Orthorhombic BaSrCdP2 from first principles

BaSrCdP2 was built from BaSrZnP2 (Cmc21; itself a constructed crystal) by replacing Zn by Cd.

VASP relaxed the cell in r2SCAN, with PBE PAW potentials (P, Sr_sv, Cd, Ba_sv_GW), a 520 eV cutoff, Gaussian smearing of 0.1 eV. That geometry also served for the hybrid HSE06 (VASP). A copy was also relaxed with PBEsol (Quantum ESPRESSO) and the machine-learned potential SevenNet-l3i5.

Computing times, on virtual CPUs of a shared Intel Xeon server
Method | k-points | One run
r2SCAN (VASP) | 7×4×7 | not given
r2SCAN (GPAW) | 7×4×7 | 9.2 min on 8 CPUs
PBEsol (Quantum ESPRESSO) | 7×4×7 | not given
HSE06 (VASP) | 4×2×4 | not given
SevenNet-l3i5 | n/a | under 1 s on 1 CPU
One run is the wall time to compute the 10-atom cell from scratch, at fixed geometry with those k-points, plus any analysis of its bands, orbitals and charges, which differs between methods.

The formation energy's elemental references include orthorhombic P.

Property | r2SCAN | HSE06 | PBEsol | SevenNet-l3i5
Band gap (eV) | 1.26 | 1.59 | 0.88 | n/a
Formation energy (eV/atom) | −1.105 | n/a | −0.948 | −0.928
Volume per atom (Å³) | 28.74 | n/a | 27.60 | 29.13
Bulk modulus (GPa) | n/a | n/a | n/a | 41
Harmonic-mean hole mass (m_e) | 0.38 | n/a | 0.32 | n/a

In r2SCAN the gap is direct; the valence edge is mainly P p; the conduction edge is mainly Cd s and P s.

At 0 K, SevenNet-l3i5 finds no imaginary vibration in a supercell of 20 atoms.

The crystal is orthorhombic (Cmc21). Its primitive cell in extended XYZ format, in Å:
10
Lattice="4.4318 0 0 0 0 7.5171 2.2159 -8.6281 0" pbc="T T T"
P 2.216 -5.741 0.648
P 4.432 -2.887 4.407
P 2.216 -0.989 0.278
P 4.432 -7.639 4.036
Cd 2.216 -1.611 5.083
Cd 4.432 -7.017 1.324
Sr 2.216 -8.056 6.259
Sr 4.432 -0.573 2.501
Ba 2.216 -5.129 3.783
Ba 4.432 -3.499 0.025